Relaxed structures: IrSBr

In IrSBr, every S atom was replaced by O, Se or Te. Each began in the structure of IrSBr, and the atoms and the lattice relaxed within its symmetry.

IrSBr (Pmmn), relaxed in r2SCAN+D3(BJ):
{"group": "Pmmn", "origin": 2, "cell": {"a": 3.588, "b": 4.6, "c": 7.99}, "sites": [["Br", "2b", 0.25, 0.75, 0.3526], ["Ir", "2a", 0.25, 0.25, 0.873], ["S", "2b", 0.25, 0.75, 0.94]]}

IrSBr (Pmmn), relaxed in rVV10:
{"group": "Pmmn", "origin": 2, "cell": {"a": 3.665, "b": 4.684, "c": 7.888}, "sites": [["Br", "2b", 0.25, 0.75, 0.3625], ["Ir", "2a", 0.25, 0.25, 0.8689], ["S", "2b", 0.25, 0.75, 0.9387]]}

IrOBr (Pmmn), relaxed in r2SCAN+D3(BJ):
{"group": "Pmmn", "origin": 2, "cell": {"a": 3.425, "b": 4.035, "c": 7.821}, "sites": [["Br", "2b", 0.25, 0.75, 0.3316], ["Ir", "2a", 0.25, 0.25, 0.8867], ["O", "2b", 0.25, 0.75, 0.943]]}

IrOBr (Pmmn), relaxed in rVV10:
{"group": "Pmmn", "origin": 2, "cell": {"a": 3.508, "b": 4.092, "c": 7.752}, "sites": [["Br", "2b", 0.25, 0.75, 0.341], ["Ir", "2a", 0.25, 0.25, 0.882], ["O", "2b", 0.25, 0.75, 0.9431]]}

IrSeBr (Pmmn), relaxed in rVV10:
{"group": "Pmmn", "origin": 2, "cell": {"a": 3.779, "b": 4.995, "c": 7.661}, "sites": [["Br", "2b", 0.25, 0.75, 0.3749], ["Ir", "2a", 0.25, 0.25, 0.8567], ["Se", "2b", 0.25, 0.75, 0.9308]]}

IrTeBr (Pmmn), relaxed in rVV10:
{"group": "Pmmn", "origin": 2, "cell": {"a": 3.922, "b": 5.35, "c": 7.562}, "sites": [["Br", "2b", 0.25, 0.75, 0.3874], ["Ir", "2a", 0.25, 0.25, 0.846], ["Te", "2b", 0.25, 0.75, 0.9211]]}

IrSeBr (Pmmn), held on the lattice of IrSBr, relaxed in r2SCAN+D3(BJ):
{"group": "Pmmn", "origin": 2, "cell": {"a": 3.588, "b": 4.601, "c": 7.988}, "sites": [["Br", "2b", 0.25, 0.75, 0.3662], ["Ir", "2a", 0.25, 0.25, 0.8601], ["Se", "2b", 0.25, 0.75, 0.9342]]}

IrSeBr (Pmmn), held on the lattice of IrSBr, relaxed in rVV10:
{"group": "Pmmn", "origin": 2, "cell": {"a": 3.666, "b": 4.684, "c": 7.885}, "sites": [["Br", "2b", 0.25, 0.75, 0.3769], ["Ir", "2a", 0.25, 0.25, 0.8548], ["Se", "2b", 0.25, 0.75, 0.9327]]}
